Relaxed crystal structures

LuU4O4S5 (I4/mmm), relaxed in r2SCAN:
{"group": "I4/mmm", "cell": {"a": 3.837, "c": 34.296}, "sites": [["Lu", "2a", 0, 0, 0], ["U", "4e", 0, 0, 0.1913], ["U", "4e", 0, 0, 0.3867], ["O", "8g", 0, 0.5, 0.1504], ["S", "2b", 0, 0, 0.5], ["S", "4e", 0, 0, 0.0768], ["S", "4e", 0, 0, 0.2778]]}

U3O7 (Immm), relaxed in r2SCAN:
{"group": "Immm", "cell": {"a": 3.785, "b": 11.16, "c": 5.568}, "sites": [["U", "2a", 0, 0, 0], ["U", "4g", 0, 0.3445, 0], ["O", "2c", 0.5, 0.5, 0], ["O", "4j", 0.5, 0, 0.2142], ["O", "8l", 0, 0.1778, 0.2279]]}

UO (R-3m), relaxed in r2SCAN:
{"group": "R-3m", "cell": {"a": 3.272, "c": 9.372}, "sites": [["U", "3a", 0, 0, 0], ["O", "3b", 0, 0, 0.5]]}

UO (R-3m), no spin, relaxed in r2SCAN:
{"group": "R-3m", "cell": {"a": 3.133, "c": 9.745}, "sites": [["U", "3a", 0, 0, 0], ["O", "3b", 0, 0, 0.5]]}

U2O5 (P63/mmc), relaxed in r2SCAN:
{"group": "P6_3/mmc", "cell": {"a": 3.88, "c": 12.854}, "sites": [["U", "2a", 0, 0, 0], ["U", "2c", "1/3", "2/3", 0.25], ["O", "2d", "1/3", "2/3", 0.75], ["O", "4e", 0, 0, 0.1532], ["O", "4f", "1/3", "2/3", 0.0507]]}

U2O3 (P-4m2), relaxed in r2SCAN:
{"group": "P-4m2", "cell": {"a": 3.416, "c": 6.229}, "sites": [["U", "2g", 0, 0.5, 0.243], ["O", "2g", 0, 0.5, 0.8653], ["O", "1c", 0.5, 0.5, 0.5]]}

U2O5 (R3m), relaxed in r2SCAN:
{"group": "R3m", "cell": {"a": 7.611, "c": 10.344}, "sites": [["U", "3a", 0, 0, 0], ["U", "9b", 0.1689, 0.3378, 0.2603], ["O", "9b", 0.8894, 0.7788, 0.1594], ["O", "9b", 0.8763, 0.7526, 0.398], ["O", "9b", 0.1859, 0.3718, 0.5703], ["O", "3a", 0, 0, 0.6544]]}

U4O7 (P-43m), relaxed in r2SCAN:
{"group": "P-43m", "cell": {"a": 5.464}, "sites": [["U", "4e", 0.254, 0.254, 0.254], ["O", "1b", 0.5, 0.5, 0.5], ["O", "3c", 0, 0.5, 0.5], ["O", "3d", 0.5, 0, 0]]}

UO (P63/mmc), relaxed in r2SCAN:
{"group": "P6_3/mmc", "cell": {"a": 3.326, "c": 6.209}, "sites": [["U", "2c", "1/3", "2/3", 0.25], ["O", "2a", 0, 0, 0]]}
